Relaxed crystal structures

AgNO3 (R-3c), relaxed in r2SCAN+rVV10:
{"group": "R-3c", "cell": {"a": 5.159, "c": 16.481}, "sites": [["Ag", "6b", 0, 0, 0], ["N", "6a", 0, 0, 0.25], ["O", "18e", 0.2436, 0, 0.25]]}

AgNO3 (P21/m), relaxed in r2SCAN+rVV10:
{"group": "P2_1/m", "cell": {"a": 4.591, "b": 4.838, "c": 6.534, "beta": 126.28}, "sites": [["Ag", "2e", 0.3363, 0.25, 0.7558], ["N", "2e", 0.2743, 0.25, 0.2482], ["O", "2e", 0.5228, 0.25, 0.2151], ["O", "4f", 0.1622, 0.0248, 0.2662]]}

AgNO3 (P-421m), relaxed in r2SCAN+rVV10:
{"group": "P-42_1m", "cell": {"a": 5.051, "c": 4.482}, "sites": [["Ag", "2a", 0, 0, 0], ["N", "2c", 0, 0.5, 0.5069], ["O", "2c", 0, 0.5, 0.7888], ["O", "4e", 0.152, 0.652, 0.3703]]}

AgNO3 (C2/c), relaxed in r2SCAN+rVV10:
{"group": "C2/c", "cell": {"a": 3.195, "b": 8.982, "c": 8.64, "beta": 106.25}, "sites": [["Ag", "4a", 0, 0, 0], ["N", "4e", 0, 0.2397, 0.25], ["O", "4e", 0, 0.0967, 0.25], ["O", "8f", 0.0689, 0.3053, 0.1332]]}

AgCaF3 (R3c), relaxed in r2SCAN+rVV10:
{"group": "R3c", "cell": {"a": 5.986, "c": 14.662}, "sites": [["Ag", "6a", 0, 0, 0], ["Ca", "6a", 0, 0, 0.2328], ["F", "18b", 0.0592, 0.3519, 0.3056]]}

AgPbF3 (R3c), relaxed in r2SCAN+rVV10:
{"group": "R3c", "cell": {"a": 6.415, "c": 12.999}, "sites": [["Ag", "6a", 0, 0, 0], ["Pb", "6a", 0, 0, 0.2697], ["F", "18b", 0.0652, 0.4123, 0.3098]]}

AgSnF3 (R3c), relaxed in r2SCAN+rVV10:
{"group": "R3c", "cell": {"a": 6.621, "c": 11.965}, "sites": [["Ag", "6a", 0, 0, 0], ["Sn", "6a", 0, 0, 0.2792], ["F", "18b", 0.0991, 0.4328, 0.3318]]}

AgMgF3 (R-3), relaxed in r2SCAN+rVV10:
{"group": "R-3", "cell": {"a": 5.263, "c": 16.429}, "sites": [["Ag", "6c", 0, 0, 0.3552], ["Mg", "6c", 0, 0, 0.1611], ["F", "18f", 0.3241, 0.044, 0.2339]]}

AgBeF3 (Cmc21), relaxed in r2SCAN+rVV10:
{"group": "Cmc2_1", "cell": {"a": 5.263, "b": 10.53, "c": 4.224}, "sites": [["Ag", "4a", 0, 0.6367, 0.085], ["Be", "4a", 0, 0.0816, 0.6649], ["F", "4a", 0, 0.059, 1.0336], ["F", "8b", 0.245, 0.1482, 0.58]]}

AgCaF3 (R-3), relaxed in r2SCAN+rVV10:
{"group": "R-3", "cell": {"a": 6.089, "c": 13.709}, "sites": [["Ag", "6c", 0, 0, 0.392], ["Ca", "6c", 0, 0, 0.1473], ["F", "18f", 0.3038, 0.0298, 0.2507]]}
